Relaxed structures from a DFT study of Si on Mo's site paired with one Mo vacancy in Mo5Si3 (I4/mcm)

They can include metastable forms and reference structures, such as a clean host or a free molecule. Learned potentials proposed many of the starting structures, and made any amorphous part.

A periodic cell (Mo78Si49), relaxed in r2SCAN:
127
Lattice="9.6412 -9.6412 0 -9.6412 -9.6412 0 9.6412 0 -9.7875" pbc="T T T"
Mo 10.385 -17.128 -9.776
Si 8.025 -16.081 -9.781
Mo 12.303 -15.216 -9.781
Mo 6.973 -13.722 -9.783
Mo 4.058 -12.305 -9.778
Mo 8.891 -11.805 -9.78
Si 6.417 -11.241 -9.758
Mo 2.148 -10.399 -9.785
Mo 7.477 -8.883 -9.776
Mo 5.576 -6.982 -9.781
Si 11.245 -3.222 -9.777
Si 3.212 -8.053 -9.704
Si 4.803 -14.471 -8.566
Mo 9.648 -14.469 -8.566
Si -0.008 -9.642 -8.56
Si 9.644 -9.634 -8.571
Mo 14.455 -9.634 -8.592
Si 4.827 -4.809 -8.571
Mo 9.634 -4.83 -8.566
Mo 4.83 -9.645 -8.397
Mo 5.568 -12.31 -7.365
Mo 0.705 -11.804 -7.373
Mo 7.489 -10.366 -7.355
Mo 4.111 -6.954 -7.359
Si 6.422 -17.672 -7.338
Mo 8.899 -17.137 -7.329
Mo 6.973 -15.208 -7.338
Mo 2.651 -13.691 -7.321
Mo 12.304 -13.716 -7.344
Si 8.037 -12.858 -7.337
Mo 10.383 -11.797 -7.342
Si 3.266 -11.242 -7.263
Si 12.853 -11.246 -7.347
Mo 2.152 -8.98 -7.26
Mo 11.803 -8.896 -7.348
Mo 8.879 -7.483 -7.337
Mo 13.709 -6.983 -7.346
Si 1.622 -6.451 -7.318
Si 11.248 -6.425 -7.345
Mo 6.978 -5.597 -7.347
Si 8.009 -3.221 -7.343
Mo 5.562 -2.648 -7.341
Mo 7.47 -0.736 -7.349
Si 6.37 -8.094 -7.16
Si 4.811 -14.466 -6.117
Mo 9.644 -14.466 -6.123
Si 0.017 -9.68 -6.107
Si 9.654 -9.641 -6.119
Mo 14.454 -9.635 -6.114
Si 4.826 -4.794 -6.12
Mo 9.643 -4.803 -6.117
Si 6.356 -11.182 -5.078
Si 3.319 -7.981 -5.072
Si 2.658 -10.211 -4.968
Si 3.214 -17.659 -4.884
Mo 5.566 -16.623 -4.885
Mo 2.648 -15.185 -4.89
Mo 6.969 -13.69 -4.9
Si 1.606 -12.766 -4.897
Si 11.241 -12.838 -4.893
Mo 4.069 -12.291 -4.893
Mo -0.74 -11.796 -4.891
Mo 8.87 -11.796 -4.901
Si -3.215 -11.238 -4.886
Mo 11.806 -10.374 -4.886
Mo -2.158 -8.889 -4.888
Mo 7.488 -8.908 -4.88
Mo 0.774 -7.49 -4.903
Mo 10.382 -7.486 -4.896
Mo 5.588 -6.947 -4.885
Si -1.608 -6.431 -4.895
Si 8.054 -6.416 -4.901
Mo 2.671 -5.537 -4.902
Mo 6.964 -4.082 -4.895
Mo 4.071 -2.644 -4.886
Mo 4.845 -9.627 -3.805
Mo 0.005 -14.445 -3.665
Si 4.811 -14.446 -3.671
Si 0.038 -9.682 -3.69
Si 9.648 -9.645 -3.667
Mo 0.005 -4.828 -3.68
Si 4.817 -4.804 -3.665
Mo -4.828 -9.637 -3.635
Mo 2.653 -13.697 -2.455
Si 8.046 -12.866 -2.46
Mo 5.604 -12.296 -2.451
Mo 7.486 -10.401 -2.453
Mo 2.157 -8.964 -2.543
Si 6.431 -8.033 -2.469
Mo -0.741 -7.5 -2.466
Mo 4.078 -6.976 -2.463
Si 1.619 -6.454 -2.476
Mo -2.665 -5.568 -2.454
Mo 0.743 -2.158 -2.45
Mo 2.164 -18.543 -2.432
Mo 4.08 -16.62 -2.432
Si 1.617 -16.067 -2.437
Si -1.63 -12.851 -2.443
Mo -4.088 -12.292 -2.438
Mo 0.711 -11.8 -2.424
Si 3.236 -11.262 -2.425
Mo -2.168 -10.367 -2.434
Si -3.221 -8.035 -2.417
Mo 8.909 -7.478 -2.446
Mo 6.98 -5.564 -2.438
Mo 2.657 -4.075 -2.446
Si 3.215 -1.602 -2.406
Mo 4.825 -9.634 -1.303
Mo -0.004 -14.464 -1.22
Si 4.816 -14.459 -1.228
Si -0.002 -9.637 -1.235
Si 9.638 -9.642 -1.221
Mo 0.007 -4.83 -1.231
Si 4.814 -4.821 -1.223
Mo -4.829 -9.633 -1.12
Si 3.206 -8.046 -0.068
Si 1.616 -12.851 -0.006
Mo 4.083 -12.299 -0.014
Si 6.422 -11.244 -0.027
Mo 2.154 -10.378 -0.002
Mo 7.475 -8.906 -0.016
Mo 0.747 -7.489 -0.014
Mo 5.55 -6.984 -0.007
Si -1.603 -6.432 -0.01
Mo 2.656 -5.576 -0.009
Mo -2.663 -4.081 -0.004
Mo -0.75 -2.166 -0.01

A periodic cell (Mo78Si49), relaxed in r2SCAN:
127
Lattice="9.6412 -9.6412 0 -9.6412 -9.6412 0 9.6412 0 -9.7875" pbc="T T T"
Mo 13.722 -12.307 -9.782
Si 16.065 -11.245 -9.772
Mo 11.792 -10.381 -9.774
Mo 7.483 -8.902 -9.785
Si 3.197 -8.037 -9.764
Mo 15.202 -6.98 -9.781
Si 8.041 -6.427 -9.764
Mo 12.298 -5.591 -9.78
Mo 6.979 -4.065 -9.779
Mo 8.878 -2.169 -9.779
Si 11.247 -3.223 -9.749
Si 4.817 -14.466 -8.565
Mo 9.65 -14.469 -8.595
Si -0.005 -9.634 -8.559
Mo 4.828 -9.637 -8.579
Si 9.645 -9.649 -8.574
Mo 14.457 -9.634 -8.555
Si 4.811 -4.818 -8.568
Mo 9.63 -4.822 -8.417
Mo 12.292 -13.714 -7.353
Si 8.042 -12.862 -7.352
Mo 5.584 -12.303 -7.352
Mo 0.693 -11.812 -7.382
Mo 10.388 -11.805 -7.35
Si 3.227 -11.271 -7.403
Mo 8.918 -7.489 -7.361
Mo 6.971 -5.557 -7.362
Si 6.429 -17.667 -7.334
Mo 8.905 -17.132 -7.332
Mo 6.983 -15.209 -7.347
Mo 2.654 -13.706 -7.335
Si 12.852 -11.249 -7.343
Mo 7.491 -10.386 -7.345
Mo 11.794 -8.87 -7.339
Si 6.432 -8.037 -7.334
Mo 4.088 -6.974 -7.34
Mo 13.691 -6.97 -7.335
Si 1.622 -6.454 -7.335
Mo 5.586 -2.663 -7.328
Mo 7.474 -0.763 -7.344
Mo 2.152 -8.989 -7.236
Si 11.185 -6.355 -7.169
Si 8.077 -3.289 -7.152
Mo 9.647 -14.465 -6.12
Si 4.822 -14.442 -6.116
Si 0.014 -9.677 -6.106
Si 9.644 -9.655 -6.121
Mo 4.828 -9.646 -6.129
Mo 14.453 -9.636 -6.115
Si 4.805 -4.816 -6.12
Si 8.108 -6.359 -5.082
Si 1.561 -12.857 -5.045
Si 3.216 -17.659 -4.899
Mo 5.566 -16.611 -4.893
Mo 2.654 -15.178 -4.882
Mo 6.981 -13.722 -4.889
Si 11.241 -12.839 -4.888
Mo 4.046 -12.281 -4.891
Mo -0.746 -11.801 -4.875
Mo 8.9 -11.806 -4.89
Si 6.433 -11.254 -4.896
Mo 11.797 -10.369 -4.896
Si 2.538 -10.261 -4.892
Mo -2.155 -8.888 -4.897
Mo 7.501 -8.87 -4.901
Si 3.248 -7.942 -4.897
Mo 0.763 -7.478 -4.889
Mo 10.373 -7.486 -4.888
Mo 5.605 -6.968 -4.902
Si -1.602 -6.427 -4.89
Mo 2.653 -5.518 -4.889
Mo 6.956 -4.102 -4.883
Mo 4.077 -2.658 -4.894
Si 6.423 -1.599 -4.903
Mo 0.001 -14.453 -3.824
Si 4.817 -14.438 -3.669
Si 0.018 -9.67 -3.685
Mo -4.828 -9.637 -3.664
Mo 4.83 -9.647 -3.67
Si 9.638 -9.646 -3.669
Si 4.814 -4.825 -3.666
Mo 0.005 -4.825 -3.641
Mo 2.159 -8.985 -2.554
Si 1.602 -16.058 -2.482
Mo 2.652 -13.688 -2.466
Si -1.615 -12.868 -2.485
Mo -4.081 -12.303 -2.458
Mo 0.736 -11.801 -2.467
Si 6.427 -8.039 -2.46
Mo -0.73 -7.491 -2.45
Mo 8.887 -7.479 -2.457
Mo 6.981 -5.585 -2.451
Mo 2.154 -18.541 -2.446
Mo 4.074 -16.614 -2.45
Si 8.048 -12.866 -2.412
Mo 5.594 -12.303 -2.439
Si 3.243 -11.273 -2.378
Mo -2.166 -10.375 -2.447
Mo 7.488 -10.386 -2.447
Si -3.209 -8.023 -2.448
Mo 4.086 -6.978 -2.449
Si 1.617 -6.451 -2.425
Mo -2.659 -5.562 -2.434
Mo 2.653 -4.084 -2.431
Mo 0.737 -2.163 -2.434
Si 3.205 -1.615 -2.442
Mo 0 -14.462 -1.319
Si 4.814 -14.46 -1.225
Mo -4.826 -9.636 -1.226
Si 0.007 -9.641 -1.235
Mo 4.829 -9.635 -1.215
Si 9.634 -9.64 -1.221
Si 4.819 -4.827 -1.222
Mo 0.006 -4.825 -1.132
Mo 0.737 -17.123 -0.002
Si -1.6 -16.068 -0.028
Mo 2.654 -15.21 -0.006
Mo -2.658 -13.73 -0.012
Si 1.609 -12.859 -0.046
Mo -5.559 -12.309 -0.002
Mo -0.735 -11.813 -0.017
Si -3.205 -11.257 -0.016
Mo -7.494 -10.382 -0.013
Mo 7.481 -8.898 -0.002
Si 3.209 -8.046 -0.019
Mo 0.762 -7.485 -0.003
Mo -4.081 -6.98 -0.003

A periodic cell (Mo78Si49), relaxed in r2SCAN:
127
Lattice="9.6412 -9.6412 0 -9.6412 -9.6412 0 9.6412 0 -9.7875" pbc="T T T"
Mo 10.369 -17.144 -9.759
Si 8.024 -16.083 -9.756
Mo 12.302 -15.211 -9.773
Mo 6.968 -13.723 -9.783
Mo 4.06 -12.301 -9.783
Mo 13.727 -12.307 -9.78
Mo 8.891 -11.81 -9.774
Si 16.074 -11.253 -9.776
Mo 11.792 -10.378 -9.773
Mo 7.48 -8.893 -9.781
Mo 17.14 -8.917 -9.775
Si 3.204 -8.02 -9.76
Mo 15.196 -6.976 -9.783
Si 11.236 -3.193 -9.746
Si 4.792 -14.45 -8.56
Mo 9.645 -14.467 -8.559
Mo 4.811 -9.64 -8.572
Si 9.638 -9.643 -8.567
Mo 14.464 -9.632 -8.562
Si 4.829 -4.817 -8.566
Mo 9.672 -4.814 -8.565
Si 0.052 -9.756 -8.525
Si 3.146 -11.296 -7.408
Si 6.437 -17.668 -7.335
Mo 8.907 -17.162 -7.326
Mo 6.972 -15.21 -7.339
Mo 2.621 -13.739 -7.322
Mo 12.304 -13.714 -7.344
Si 8.027 -12.853 -7.339
Mo 5.565 -12.291 -7.35
Mo 10.389 -11.803 -7.341
Si 12.865 -11.256 -7.343
Mo 7.486 -10.377 -7.343
Mo 2.164 -8.984 -7.263
Mo 11.803 -8.916 -7.342
Si 6.432 -8.016 -7.348
Mo 8.905 -7.476 -7.344
Mo 4.107 -6.955 -7.341
Mo 13.709 -6.96 -7.344
Si 1.622 -6.463 -7.331
Si 11.253 -6.459 -7.345
Mo 7.004 -5.514 -7.344
Si 8.172 -3.137 -7.341
Mo 5.596 -2.665 -7.335
Mo 7.505 -0.749 -7.328
Mo 9.642 -14.463 -6.118
Si 4.794 -14.435 -6.119
Si 0.088 -9.81 -6.116
Mo 4.825 -9.64 -6.133
Si 9.642 -9.641 -6.119
Mo 14.46 -9.632 -6.122
Si 4.824 -4.812 -6.121
Mo 9.684 -4.794 -6.116
Si 2.479 -10.256 -4.952
Si 3.213 -17.655 -4.894
Mo 5.565 -16.612 -4.897
Si 8.027 -16.072 -4.906
Mo 2.648 -15.196 -4.873
Mo 6.966 -13.714 -4.897
Si 1.585 -12.756 -4.915
Si 11.246 -12.838 -4.894
Mo 4.024 -12.269 -4.924
Mo 8.905 -11.797 -4.894
Si 6.423 -11.257 -4.898
Mo 11.805 -10.369 -4.895
Mo -2.132 -8.903 -4.905
Mo 7.487 -8.886 -4.898
Si 3.225 -7.947 -4.917
Mo 0.735 -7.492 -4.913
Mo 10.377 -7.482 -4.895
Mo 5.579 -6.975 -4.889
Si 8.046 -6.413 -4.909
Mo 2.659 -5.517 -4.903
Mo 6.96 -4.094 -4.895
Mo 4.079 -2.655 -4.9
Si 6.427 -1.605 -4.895
Mo -0.76 -11.814 -4.82
Mo 0.005 -14.46 -3.66
Si 4.806 -14.435 -3.678
Si 0.018 -9.695 -3.683
Mo -4.825 -9.634 -3.669
Mo 4.81 -9.649 -3.68
Si 9.643 -9.637 -3.668
Mo 0.001 -4.826 -3.67
Si 4.815 -4.816 -3.667
Mo 2.149 -8.999 -2.568
Mo 2.645 -13.698 -2.468
Mo -4.084 -12.302 -2.451
Mo 5.576 -12.296 -2.452
Mo 7.48 -10.384 -2.462
Si -3.204 -8.024 -2.47
Mo -0.736 -7.499 -2.465
Mo 4.089 -6.98 -2.457
Si 1.627 -6.469 -2.48
Mo -2.665 -5.561 -2.453
Mo 0.754 -2.155 -2.461
Mo 2.162 -18.54 -2.447
Mo 4.082 -16.612 -2.442
Si 1.614 -16.074 -2.426
Si -1.632 -12.863 -2.443
Si 8.037 -12.851 -2.439
Mo 0.702 -11.815 -2.39
Si 3.216 -11.278 -2.381
Mo -2.174 -10.378 -2.429
Si 6.431 -8.043 -2.441
Mo 8.9 -7.481 -2.441
Mo 6.974 -5.575 -2.437
Mo 2.652 -4.074 -2.438
Si 3.215 -1.61 -2.446
Mo -0.007 -14.476 -1.214
Si 4.812 -14.454 -1.229
Mo -4.819 -9.628 -1.226
Si -0.002 -9.639 -1.232
Mo 4.822 -9.638 -1.222
Si 9.634 -9.636 -1.214
Mo 0.016 -4.83 -1.233
Si 4.813 -4.822 -1.221
Mo -0.742 -2.155 -0.055
Si 1.616 -12.856 0
Si -3.22 -11.254 -0.004
Mo -7.487 -10.357 -0.038
Si 3.202 -8.041 -0.032
Mo 0.74 -7.491 -0.014
Mo -4.072 -6.977 -0.012
Si -1.6 -6.424 -0.003
Mo 2.656 -5.578 -0.024
Mo -2.659 -4.081 -0.005

A periodic cell (Mo78Si49), relaxed in r2SCAN:
127
Lattice="9.6412 -9.6412 0 -9.6412 -9.6412 0 9.6412 0 -9.7875" pbc="T T T"
Si 8.026 -16.074 -9.775
Mo 6.972 -13.715 -9.78
Si 11.252 -12.844 -9.783
Mo 4.063 -12.29 -9.767
Mo 8.893 -11.799 -9.778
Si 6.417 -11.24 -9.751
Mo 2.152 -10.379 -9.785
Mo 11.793 -10.374 -9.772
Mo 7.473 -8.892 -9.78
Mo 15.197 -6.975 -9.78
Si 11.247 -3.212 -9.783
Si 3.214 -8.04 -9.695
Si 4.8 -14.463 -8.562
Mo 9.65 -14.47 -8.56
Si -0.009 -9.629 -8.561
Si 9.646 -9.627 -8.569
Mo 14.452 -9.625 -8.577
Si 4.826 -4.771 -8.581
Mo 9.631 -4.82 -8.566
Mo 4.822 -9.647 -8.39
Mo 0.701 -11.795 -7.375
Mo 4.133 -6.865 -7.398
Mo 6.971 -5.562 -7.352
Si 6.419 -17.663 -7.334
Mo 8.899 -17.132 -7.333
Mo 6.967 -15.2 -7.333
Mo 2.642 -13.682 -7.323
Mo 12.297 -13.714 -7.337
Si 8.03 -12.852 -7.338
Mo 5.55 -12.315 -7.345
Mo 10.38 -11.795 -7.333
Si 12.851 -11.244 -7.34
Mo 7.513 -10.362 -7.346
Mo 2.125 -8.981 -7.275
Mo 11.804 -8.89 -7.339
Si 6.427 -8.05 -7.26
Mo 8.901 -7.474 -7.338
Mo 13.707 -6.971 -7.337
Si 1.636 -6.466 -7.296
Si 11.248 -6.414 -7.341
Si 8.007 -3.205 -7.335
Mo 5.559 -2.638 -7.332
Mo 7.467 -0.72 -7.342
Si 3.247 -11.236 -7.21
Si 4.8 -14.457 -6.11
Mo 9.636 -14.465 -6.122
Si 0.011 -9.675 -6.105
Si 9.662 -9.637 -6.115
Mo 14.452 -9.633 -6.104
Si 4.812 -4.793 -6.109
Mo 9.637 -4.795 -6.114
Si 4.361 -8.852 -6.023
Si 6.356 -11.192 -5.087
Si 3.209 -17.653 -4.879
Mo 5.564 -16.615 -4.88
Si 8.021 -16.063 -4.891
Mo 2.64 -15.173 -4.888
Mo 6.966 -13.684 -4.891
Si 1.6 -12.742 -4.898
Mo 4.049 -12.277 -4.892
Mo -0.745 -11.786 -4.887
Mo 8.871 -11.798 -4.892
Si -3.221 -11.239 -4.873
Mo 11.803 -10.379 -4.88
Si 2.634 -9.983 -4.87
Mo -2.172 -8.889 -4.883
Mo 7.5 -8.924 -4.91
Mo 0.722 -7.464 -4.899
Mo 10.379 -7.48 -4.889
Mo 5.564 -6.932 -4.87
Si 8.031 -6.417 -4.901
Mo 2.636 -5.591 -4.9
Mo 6.954 -4.078 -4.889
Si 1.602 -3.216 -4.89
Mo 4.066 -2.652 -4.879
Mo 4.88 -9.658 -3.77
Mo -0.002 -14.438 -3.667
Si 4.804 -14.427 -3.668
Si 0.029 -9.668 -3.677
Si 9.64 -9.64 -3.666
Mo -0.005 -4.824 -3.671
Si 4.8 -4.818 -3.664
Mo -4.835 -9.632 -3.63
Mo 2.645 -13.688 -2.452
Si 8.041 -12.854 -2.45
Mo 2.172 -8.961 -2.506
Si 6.43 -8.028 -2.475
Mo -0.742 -7.492 -2.45
Mo 4.095 -6.989 -2.46
Si 1.63 -6.465 -2.508
Mo 2.159 -18.534 -2.433
Mo 4.071 -16.608 -2.437
Si 1.607 -16.058 -2.441
Si -1.631 -12.843 -2.444
Mo -4.087 -12.295 -2.435
Mo 5.594 -12.285 -2.44
Mo 0.715 -11.79 -2.428
Si 3.234 -11.252 -2.412
Mo -2.173 -10.364 -2.433
Mo 7.482 -10.381 -2.446
Si -3.225 -8.027 -2.431
Mo 8.899 -7.471 -2.447
Mo -2.669 -5.563 -2.45
Mo 6.978 -5.555 -2.426
Mo 2.654 -4.083 -2.446
Mo 0.744 -2.153 -2.447
Si 3.213 -1.603 -2.415
Mo 4.829 -9.626 -1.258
Mo -0.01 -14.454 -1.219
Si 4.811 -14.445 -1.23
Si 0 -9.632 -1.228
Si 9.639 -9.633 -1.219
Mo 0.008 -4.83 -1.23
Si 4.81 -4.819 -1.22
Mo -4.829 -9.629 -1.14
Mo 0.744 -17.113 -0.001
Mo 2.653 -15.201 -0.005
Mo 4.077 -12.284 -0.013
Si 6.424 -11.238 -0.003
Mo 7.476 -8.898 -0.009
Si 3.204 -8.034 -0.044
Mo 0.745 -7.478 -0.01
Mo -4.08 -6.964 -0.014
Si -1.611 -6.429 -0.008
Mo 2.654 -5.57 -0.007
Mo -2.661 -4.067 -0.005
Mo -0.748 -2.156 -0.006

A periodic cell (Mo78Si49), relaxed in r2SCAN:
127
Lattice="9.6412 -9.6412 0 -9.6412 -9.6412 0 9.6412 0 -9.7875" pbc="T T T"
Mo 10.388 -17.141 -9.768
Si 8.032 -16.085 -9.763
Mo 12.299 -15.216 -9.782
Mo 6.969 -13.739 -9.779
Mo 13.725 -12.306 -9.784
Mo 8.9 -11.808 -9.777
Si 16.073 -11.255 -9.785
Mo 2.161 -10.401 -9.784
Mo 11.79 -10.375 -9.771
Mo 17.135 -8.911 -9.786
Si 3.2 -8.047 -9.756
Mo 15.193 -6.969 -9.774
Si 11.277 -3.232 -9.74
Mo 9.652 -14.473 -8.561
Mo 4.817 -9.661 -8.569
Si 9.637 -9.636 -8.569
Mo 14.465 -9.634 -8.56
Si 4.816 -4.824 -8.567
Mo 9.641 -4.796 -8.569
Si 4.724 -14.43 -8.547
Si 0.022 -9.669 -8.546
Mo 5.559 -12.306 -7.352
Si 3.199 -11.393 -7.411
Si 6.434 -17.665 -7.336
Mo 8.905 -17.15 -7.326
Mo 6.966 -15.207 -7.342
Mo 12.297 -13.716 -7.346
Si 8.028 -12.858 -7.344
Mo 0.702 -11.847 -7.348
Mo 10.387 -11.797 -7.343
Si 12.845 -11.24 -7.344
Mo 7.5 -10.372 -7.343
Mo 11.791 -8.865 -7.345
Si 6.441 -8.042 -7.345
Mo 8.947 -7.462 -7.346
Mo 4.097 -6.975 -7.339
Mo 13.704 -6.958 -7.344
Si 1.629 -6.472 -7.325
Si 11.326 -6.279 -7.341
Mo 6.976 -5.576 -7.35
Si 7.987 -3.222 -7.338
Mo 5.545 -2.656 -7.334
Mo 7.498 -0.748 -7.341
Mo 2.174 -9.011 -7.226
Mo 9.648 -14.467 -6.12
Si 4.717 -14.416 -6.143
Si 0.034 -9.701 -6.101
Mo 4.825 -9.664 -6.128
Si 9.645 -9.637 -6.121
Mo 14.458 -9.632 -6.122
Si 4.819 -4.816 -6.121
Mo 9.641 -4.782 -6.12
Si 3.211 -17.655 -4.899
Mo 5.556 -16.602 -4.906
Si 8.034 -16.077 -4.907
Mo 6.963 -13.738 -4.909
Si 1.605 -12.799 -4.929
Si 11.243 -12.833 -4.894
Mo 4.039 -12.279 -4.909
Mo -0.76 -11.805 -4.869
Mo 8.906 -11.8 -4.903
Si 6.439 -11.263 -4.901
Mo 11.802 -10.365 -4.9
Si 2.548 -10.251 -4.901
Mo -2.153 -8.89 -4.896
Mo 7.496 -8.896 -4.89
Si 3.246 -7.942 -4.899
Mo 0.761 -7.49 -4.897
Mo 10.38 -7.485 -4.9
Mo 5.591 -6.974 -4.899
Si 8.053 -6.424 -4.906
Mo 2.66 -5.513 -4.895
Mo 6.964 -4.094 -4.895
Mo 4.077 -2.651 -4.897
Si 6.425 -1.603 -4.896
Mo 2.65 -15.196 -4.849
Mo -0.002 -14.449 -3.664
Si 4.805 -14.441 -3.682
Si 0.015 -9.68 -3.683
Mo -4.828 -9.634 -3.669
Mo 4.838 -9.643 -3.666
Si 9.65 -9.646 -3.668
Mo 0.003 -4.828 -3.672
Si 4.825 -4.818 -3.67
Mo 2.16 -8.989 -2.564
Si 1.618 -16.068 -2.455
Si 8.034 -12.857 -2.462
Mo -4.078 -12.297 -2.461
Mo 5.583 -12.299 -2.45
Mo 7.491 -10.382 -2.452
Si -3.213 -8.018 -2.468
Mo -0.733 -7.496 -2.464
Mo 4.087 -6.982 -2.463
Si 1.632 -6.457 -2.452
Mo -2.667 -5.564 -2.453
Mo 2.663 -4.065 -2.46
Mo 2.159 -18.542 -2.44
Mo 4.073 -16.618 -2.44
Mo 2.651 -13.689 -2.445
Si -1.628 -12.858 -2.433
Mo 0.719 -11.806 -2.447
Si 3.232 -11.272 -2.369
Mo -2.168 -10.371 -2.437
Si 6.435 -8.028 -2.436
Mo 8.91 -7.484 -2.442
Mo 6.981 -5.572 -2.438
Mo 0.751 -2.164 -2.436
Si 3.212 -1.605 -2.445
Mo -0.001 -14.47 -1.219
Si 4.813 -14.462 -1.23
Mo -4.818 -9.632 -1.223
Si 0.007 -9.643 -1.234
Mo 4.832 -9.635 -1.216
Si 9.647 -9.647 -1.215
Mo 0.007 -4.822 -1.233
Si 4.823 -4.83 -1.223
Mo 2.666 -5.581 -0.058
Si 1.615 -12.851 -0.003
Mo -5.535 -12.316 -0.028
Si -3.195 -11.254 -0.001
Mo -2.161 -8.895 -0.006
Si 3.203 -8.042 -0.025
Mo 0.742 -7.486 -0.013
Mo -4.077 -6.983 -0.004
Si -1.601 -6.431 -0.006
Mo -2.666 -4.089 -0.004
Mo -0.749 -2.171 -0.021
